Relaxed structures from a DFT study of the MnP-type NiSi(010) / 12.3 N atoms per nm² / MnP-type NiSi(010) junction

They can include metastable forms and reference structures, such as a clean host or a free molecule. Learned potentials proposed many of the starting structures, and made any amorphous part.

One of the parted halves (Ni29Si26), relaxed in r2SCAN with the first 24 atoms held:
55
Lattice="7.5598 0 0 0.6486 7.5319 0 0 0 38" pbc="T T F"
Ni 5.424 1.321 26.382
Si 3.171 1.535 26.382
Si 7.634 2.162 26.382
Ni 4.198 3.664 26.382
Ni 1.969 5.087 26.382
Si 7.275 5.3 26.382
Si 4.179 5.928 26.382
Ni 0.742 7.43 26.382
Ni 1.591 1.379 28.054
Si 5.715 2.881 28.054
Si 2.619 3.509 28.054
Ni 0.365 3.722 28.054
Ni 5.695 5.145 28.054
Si 2.259 6.647 28.054
Si 6.723 7.274 28.054
Ni 4.469 7.488 28.054
Ni 5.424 1.321 29.726
Si 3.171 1.535 29.726
Si 7.634 2.162 29.726
Ni 4.198 3.664 29.726
Ni 1.969 5.087 29.726
Si 7.275 5.3 29.726
Si 4.179 5.928 29.726
Ni 0.742 7.43 29.726
Ni 6.892 5.487 19.722
Si 4.437 6.025 19.796
Si 7.477 2.064 19.861
Ni 4.339 3.817 19.89
Ni 2.084 5.16 19.898
Ni 0.806 7.37 19.932
Ni 5.43 1.192 19.976
Si 2.675 3.474 21.296
Ni 0.355 3.74 21.32
Ni 1.583 1.455 21.389
Si 5.659 2.881 21.397
Si 2.366 6.724 21.369
Si 6.724 7.085 21.363
Ni 4.49 7.5 21.537
Ni 5.619 5.094 21.68
Si 3.16 1.579 23.032
Si 7.647 2.17 23.005
Ni 1.998 5.078 23.033
Ni 0.743 7.418 23.049
Ni 5.447 1.318 23.067
Ni 4.178 3.641 23.147
Si 7.342 5.281 23.072
Si 4.119 5.927 23.121
Ni 1.579 1.387 24.712
Si 5.737 2.869 24.716
Si 2.597 3.496 24.74
Ni 0.365 3.717 24.725
Ni 5.709 5.147 24.695
Si 2.241 6.653 24.716
Si 6.725 7.279 24.713
Ni 4.461 7.503 24.723

One of the parted halves (Ni26Si24), relaxed in r2SCAN with the first 24 atoms held:
50
Lattice="7.5598 0 0 0.6486 7.5319 0 0 0 38" pbc="T T F"
Si 1.579 0.156 6.5
Si 6.043 0.783 6.5
Ni 2.607 2.285 6.5
Ni 0.377 3.708 6.5
Si 5.684 3.922 6.5
Si 2.587 4.549 6.5
Ni 6.711 6.051 6.5
Ni 4.482 7.474 6.5
Ni 0 0 8.172
Si 4.124 1.502 8.172
Si 1.027 2.13 8.172
Ni 6.333 2.343 8.172
Ni 4.104 3.766 8.172
Si 0.668 5.268 8.172
Si 5.132 5.896 8.172
Ni 2.878 6.109 8.172
Si 1.579 0.156 9.844
Si 6.043 0.783 9.844
Ni 2.607 2.285 9.844
Ni 0.377 3.708 9.844
Si 5.684 3.922 9.844
Si 2.587 4.549 9.844
Ni 6.711 6.051 9.844
Ni 4.482 7.474 9.844
Ni 0.02 0 11.52
Si 4.112 1.462 11.538
Si 1.016 2.124 11.508
Ni 6.329 2.336 11.457
Ni 4.096 3.777 11.475
Si 0.666 5.283 11.521
Ni 2.863 6.142 11.543
Si 5.106 5.914 11.557
Ni 2.653 2.303 13.047
Si 6.043 0.757 13.068
Ni 0.397 3.71 13.056
Si 5.68 3.745 13.163
Si 2.591 4.541 13.189
Ni 6.651 6.003 13.196
Si 1.586 0.283 13.277
Ni 3.902 0.085 13.494
Ni 7.407 0.04 14.665
Ni 2.87 6.176 14.709
Ni 4.099 3.78 14.761
Si 0.755 5.395 14.814
Ni 5.53 1.843 14.894
Si 5.082 5.786 14.876
Si 3.264 1.656 15.185
Ni 1.734 3.425 15.222
Ni 6.609 4.072 15.206
Si 7.687 2.044 15.492

One of the parted halves (N7Ni31Si33), relaxed in r2SCAN with the first 24 atoms held:
71
Lattice="7.5598 0 0 0.6486 7.5319 0 0 0 38" pbc="T T F"
Ni 5.424 1.321 26.382
Si 3.171 1.535 26.382
Si 7.634 2.162 26.382
Ni 4.198 3.664 26.382
Ni 1.969 5.087 26.382
Si 7.275 5.3 26.382
Si 4.179 5.928 26.382
Ni 0.742 7.43 26.382
Ni 1.591 1.379 28.054
Si 5.715 2.881 28.054
Si 2.619 3.509 28.054
Ni 0.365 3.722 28.054
Ni 5.695 5.145 28.054
Si 2.259 6.647 28.054
Si 6.723 7.274 28.054
Ni 4.469 7.488 28.054
Ni 5.424 1.321 29.726
Si 3.171 1.535 29.726
Si 7.634 2.162 29.726
Ni 4.198 3.664 29.726
Ni 1.969 5.087 29.726
Si 7.275 5.3 29.726
Si 4.179 5.928 29.726
Ni 0.742 7.43 29.726
N 2.795 2.102 16.69
N 3.889 6.625 17.017
Si 3.663 0.717 17.075
N 5.354 1.063 17.147
N 0.511 0.031 17.417
N 6.634 5.645 17.388
N 1.794 4.743 17.472
Si 3.058 3.534 17.561
Ni 4.883 4.815 17.631
Si 7.065 7.303 17.647
Si 2.352 6.393 17.681
Si 5.66 2.635 18.004
N 7.395 2.908 18.143
Ni 1.601 1.541 18.18
Si 7.764 4.584 18.154
Ni 6.452 6.031 19.437
Ni 4.19 3.513 19.627
Ni 0.196 0.001 19.656
Ni 2.023 5.212 19.679
Si 3.122 1.513 19.819
Si 7.553 2.214 19.821
Si 4.216 5.759 19.818
Ni 5.421 1.278 19.951
Si 2.599 3.546 21.324
Si 2.222 6.661 21.347
Ni 1.572 1.382 21.442
Si 5.706 2.956 21.403
Ni 0.347 3.785 21.391
Si 6.835 7.162 21.37
Ni 4.486 7.429 21.362
Ni 5.645 5.136 21.55
Ni 5.451 1.304 22.964
Si 3.193 1.543 23.018
Si 7.637 2.191 23.046
Ni 1.971 5.086 23.047
Ni 4.172 3.658 23.091
Si 7.298 5.316 23.08
Si 4.138 5.931 23.064
Ni 0.766 7.437 23.088
Ni 1.596 1.382 24.707
Si 5.716 2.859 24.691
Si 2.606 3.503 24.727
Ni 0.363 3.724 24.732
Ni 5.691 5.145 24.714
Si 2.269 6.643 24.722
Si 6.712 7.288 24.717
Ni 4.463 7.502 24.71

One of the parted halves (Ni27Si24), relaxed in r2SCAN with the first 24 atoms held:
51
Lattice="7.5598 0 0 0.6486 7.5319 0 0 0 38" pbc="T T F"
Si 1.579 0.156 6.5
Si 6.043 0.783 6.5
Ni 2.607 2.285 6.5
Ni 0.377 3.708 6.5
Si 5.684 3.922 6.5
Si 2.587 4.549 6.5
Ni 6.711 6.051 6.5
Ni 4.482 7.474 6.5
Ni 0 0 8.172
Si 4.124 1.502 8.172
Si 1.027 2.13 8.172
Ni 6.333 2.343 8.172
Ni 4.104 3.766 8.172
Si 0.668 5.268 8.172
Si 5.132 5.896 8.172
Ni 2.878 6.109 8.172
Si 1.579 0.156 9.844
Si 6.043 0.783 9.844
Ni 2.607 2.285 9.844
Ni 0.377 3.708 9.844
Si 5.684 3.922 9.844
Si 2.587 4.549 9.844
Ni 6.711 6.051 9.844
Ni 4.482 7.474 9.844
Ni 0.024 0.003 11.518
Si 4.079 1.493 11.542
Ni 6.345 2.345 11.451
Ni 4.092 3.782 11.49
Si 0.659 5.268 11.53
Ni 2.855 6.125 11.524
Si 1.06 2.144 11.559
Si 5.109 5.931 11.56
Si 5.983 0.744 13.02
Ni 0.404 3.704 13.113
Si 5.714 3.854 13.116
Si 1.59 0.215 13.209
Ni 2.685 2.268 13.184
Si 2.563 4.53 13.185
Ni 6.685 6.024 13.194
Ni 4.528 7.517 13.327
Ni 7.345 0.099 14.644
Ni 5.638 2.05 14.745
Ni 4.151 3.975 14.694
Ni 2.914 6.152 14.741
Si 0.793 5.478 14.841
Si 5.14 5.969 14.97
Ni 6.628 4.242 15.23
Ni 1.922 0.96 15.327
Ni 1.793 3.539 15.317
Si 7.657 2.171 15.568
Si 3.651 2.1 15.671

One of the parted halves (N7Ni30Si33), relaxed in r2SCAN with the first 24 atoms held:
70
Lattice="7.5598 0 0 0.6486 7.5319 0 0 0 38" pbc="T T F"
Ni 5.424 1.321 26.382
Si 3.171 1.535 26.382
Si 7.634 2.162 26.382
Ni 4.198 3.664 26.382
Ni 1.969 5.087 26.382
Si 7.275 5.3 26.382
Si 4.179 5.928 26.382
Ni 0.742 7.43 26.382
Ni 1.591 1.379 28.054
Si 5.715 2.881 28.054
Si 2.619 3.509 28.054
Ni 0.365 3.722 28.054
Ni 5.695 5.145 28.054
Si 2.259 6.647 28.054
Si 6.723 7.274 28.054
Ni 4.469 7.488 28.054
Ni 5.424 1.321 29.726
Si 3.171 1.535 29.726
Si 7.634 2.162 29.726
Ni 4.198 3.664 29.726
Ni 1.969 5.087 29.726
Si 7.275 5.3 29.726
Si 4.179 5.928 29.726
Ni 0.742 7.43 29.726
N 5.492 0.864 17.016
N 1.29 7.441 17.345
N 6.76 5.456 17.366
N 1.954 4.586 17.541
Si 7.235 7.119 17.532
Ni 5.09 4.54 17.665
Si 4.053 0.561 17.92
Si 5.833 2.451 17.897
Si 3.25 3.467 17.876
Si 2.317 6.283 17.907
N 4.025 6.513 17.913
N 2.855 1.786 17.97
Si 7.887 4.394 18.144
N 7.517 2.742 18.152
Ni 6.605 5.779 19.442
Si 4.247 5.882 19.692
Ni 0.795 7.42 19.67
Si 3.169 1.714 19.825
Si 7.566 2.089 19.8
Ni 1.963 5.123 19.819
Ni 5.377 1.257 19.899
Ni 4.254 3.689 19.934
Ni 1.578 1.398 21.333
Si 2.255 6.686 21.333
Si 6.809 7.129 21.334
Si 5.781 2.931 21.433
Si 2.568 3.536 21.418
Ni 0.335 3.753 21.381
Ni 4.461 7.457 21.363
Ni 5.638 5.156 21.546
Ni 5.439 1.28 22.953
Si 3.163 1.532 23.028
Si 7.655 2.168 23.038
Ni 1.961 5.111 23.046
Ni 4.174 3.659 23.075
Si 7.285 5.309 23.068
Si 4.139 5.948 23.065
Ni 0.765 7.434 23.063
Ni 1.588 1.384 24.73
Si 5.706 2.849 24.68
Si 2.609 3.505 24.718
Ni 0.36 3.719 24.723
Ni 5.694 5.139 24.716
Si 2.261 6.65 24.723
Si 6.716 7.291 24.708
Ni 4.464 7.5 24.713

One of the parted halves (NNi26Si24), relaxed in r2SCAN with the first 24 atoms held:
51
Lattice="7.5598 0 0 0.6486 7.5319 0 0 0 38" pbc="T T F"
Si 1.579 0.156 6.5
Si 6.043 0.783 6.5
Ni 2.607 2.285 6.5
Ni 0.377 3.708 6.5
Si 5.684 3.922 6.5
Si 2.587 4.549 6.5
Ni 6.711 6.051 6.5
Ni 4.482 7.474 6.5
Ni 0 0 8.172
Si 4.124 1.502 8.172
Si 1.027 2.13 8.172
Ni 6.333 2.343 8.172
Ni 4.104 3.766 8.172
Si 0.668 5.268 8.172
Si 5.132 5.896 8.172
Ni 2.878 6.109 8.172
Si 1.579 0.156 9.844
Si 6.043 0.783 9.844
Ni 2.607 2.285 9.844
Ni 0.377 3.708 9.844
Si 5.684 3.922 9.844
Si 2.587 4.549 9.844
Ni 6.711 6.051 9.844
Ni 4.482 7.474 9.844
Ni 7.559 0.029 11.51
Si 4.161 1.447 11.538
Si 1.014 2.143 11.516
Ni 6.327 2.337 11.456
Ni 4.118 3.783 11.496
Si 0.638 5.324 11.5
Ni 2.869 6.104 11.512
Si 5.136 5.927 11.591
Ni 2.678 2.278 13.016
Ni 7.859 3.761 12.982
Si 1.677 0.212 13.09
Si 6.12 0.846 13.218
Si 2.534 4.506 13.176
Si 5.603 3.552 13.262
Ni 6.68 6.111 13.26
Ni 3.948 0.065 13.486
Ni 2.844 6.173 14.63
Ni 0.143 0.143 14.76
Ni 3.958 3.704 14.792
Si 0.731 5.406 14.805
Si 5.013 5.712 14.827
Ni 5.401 1.775 15.084
Ni 1.483 3.334 15.077
Si 3.044 1.527 15.178
Ni 6.545 4.091 15.227
N 1.395 1.382 15.809
Si 7.375 2.101 16.032

One of the parted halves (N6Ni31Si33), relaxed in r2SCAN with the first 24 atoms held:
70
Lattice="7.5598 0 0 0.6486 7.5319 0 0 0 38" pbc="T T F"
Ni 5.424 1.321 26.382
Si 3.171 1.535 26.382
Si 7.634 2.162 26.382
Ni 4.198 3.664 26.382
Ni 1.969 5.087 26.382
Si 7.275 5.3 26.382
Si 4.179 5.928 26.382
Ni 0.742 7.43 26.382
Ni 1.591 1.379 28.054
Si 5.715 2.881 28.054
Si 2.619 3.509 28.054
Ni 0.365 3.722 28.054
Ni 5.695 5.145 28.054
Si 2.259 6.647 28.054
Si 6.723 7.274 28.054
Ni 4.469 7.488 28.054
Ni 5.424 1.321 29.726
Si 3.171 1.535 29.726
Si 7.634 2.162 29.726
Ni 4.198 3.664 29.726
Ni 1.969 5.087 29.726
Si 7.275 5.3 29.726
Si 4.179 5.928 29.726
Ni 0.742 7.43 29.726
N 5.616 0.969 16.964
N 1.561 7.406 17.153
N 6.753 5.721 17.305
N 4.512 3.656 17.521
Si 7.437 7.306 17.493
N 1.823 4.586 17.604
Ni 4.779 5.681 17.587
Si 2.643 6.141 17.571
Si 2.884 3.22 17.85
Si 4.18 0.307 17.864
Ni 1.994 1.237 17.918
Si 5.666 2.448 17.893
N 7.262 2.991 18.175
Si 7.731 4.625 18.215
Ni 6.441 6.266 19.354
Ni 0.209 0.037 19.694
Ni 1.966 5.161 19.711
Si 3.121 1.553 19.796
Si 7.516 2.216 19.78
Ni 4.198 3.571 19.801
Si 4.165 5.812 19.835
Ni 5.356 1.255 19.885
Si 2.238 6.658 21.339
Ni 1.573 1.4 21.393
Si 5.733 2.934 21.409
Si 2.585 3.554 21.372
Ni 0.352 3.747 21.4
Si 6.793 7.181 21.377
Ni 4.457 7.457 21.431
Ni 5.647 5.14 21.463
Ni 5.437 1.309 22.981
Si 3.162 1.554 23.035
Si 7.274 5.305 23.042
Si 7.646 2.174 23.054
Ni 4.181 3.655 23.087
Ni 1.962 5.092 23.061
Si 4.151 5.912 23.069
Ni 0.761 7.433 23.053
Ni 1.587 1.38 24.724
Si 5.715 2.861 24.697
Si 2.605 3.502 24.729
Ni 0.357 3.726 24.725
Ni 5.695 5.141 24.721
Si 2.265 6.649 24.718
Si 6.721 7.281 24.709
Ni 4.468 7.497 24.699
